Relaxed structures: P63/mmc La(0001) on P4/mmm MnPd(110)

6 cells of La(0001) on 5 of MnPd(110), with [11-20] along [001]; the film is strained by +3.1% and −4.0% in the plane and +0.6% along its normal. The learned potential PET-MAD placed the film on the substrate, for up to three pairs of terminations. DFT then relaxed up to 6 Å on each side of the interface, with the rest of the substrate held and the rest of the film rigid, and the same atoms of each slab alone.

The strained slab of P63/mmc La(0001) alone (La24), relaxed in r2SCAN+rVV10:
24
Lattice="3.5995 0 0 0 20.0932 0 0 0 22.4" pbc="T T F"
La 0.84 0.822 6.876
La 2.639 4.102 6.896
La 0.844 7.525 6.874
La 2.639 10.804 6.891
La 0.849 14.218 6.879
La 2.646 17.497 6.891
La 0.906 2.808 9.706
La 2.702 6.167 9.65
La 0.907 9.51 9.701
La 2.704 12.86 9.652
La 0.912 16.203 9.703
La 2.702 19.559 9.652
La 1.115 0.942 12.757
La 2.914 4.291 12.757
La 1.115 7.64 12.757
La 2.914 10.989 12.757
La 1.115 14.338 12.757
La 2.914 17.687 12.757
La 2.873 1.985 15.546
La 1.073 5.333 15.546
La 2.873 8.682 15.546
La 1.073 12.031 15.546
La 2.873 15.38 15.546
La 1.073 18.729 15.546
